Relaxed structures from a DFT study of the aqueous cleavage of the Ge-H bond of GeH(GeH3)2-H (a cluster model of germanium) by F⁻; 3 further explicit waters

They can include metastable forms and fragments. Learned potentials proposed many of the starting structures.

The reactants' complex (1 F, 3 Ge, 14 H and 3 O atoms, charge -1, singlet), relaxed in B3LYP-D4 in a continuum of water:
21
pbc="F F F"
Ge 1.62 1.174 1.626
Ge 1.22 1.06 -0.773
Ge 1.595 -1.182 -1.646
H 2.184 2.035 -1.49
F -2.48 -0.543 0.593
O -2.092 1.905 1.343
O -2.197 -0.686 -1.982
O -0.895 -2.326 1.595
H 0.74 0.165 2.386
H 3.099 0.842 1.922
H 1.329 2.587 2.174
H -0.216 1.528 -1.102
H 0.768 -2.233 -0.879
H 1.216 -1.276 -3.139
H 3.086 -1.557 -1.504
H -1.369 2.224 0.784
H -2.231 0.96 1.05
H -2.3 -0.623 -0.99
H -1.455 -0.097 -2.184
H -0.123 -2.325 1.009
H -1.501 -1.632 1.207

The products' complex (1 F, 3 Ge, 14 H and 3 O atoms, charge -1, singlet), relaxed in B3LYP-D4 in a continuum of water:
21
pbc="F F F"
Ge 0.347 1.494 -1.866
Ge -0.724 0.61 0.127
Ge -0.1 -1.604 0.921
H -1.688 -0.021 3.786
F -1.887 -0.566 -1.406
O 0.282 1.698 1.388
O -0.723 -2.39 -2.801
O 2.875 1.084 0.966
H 1.109 0.371 -2.599
H 1.362 2.613 -1.537
H -0.694 2.073 -2.848
H -2.127 1.128 0.5
H 0.81 -2.312 -0.109
H -1.336 -2.504 1.144
H 0.681 -1.533 2.255
H 0.023 1.482 2.297
H -1.992 0.079 3.095
H 0.015 -2.685 -2.247
H -1.168 -1.678 -2.255
H 1.925 1.323 1.148
H 3.011 1.339 0.041
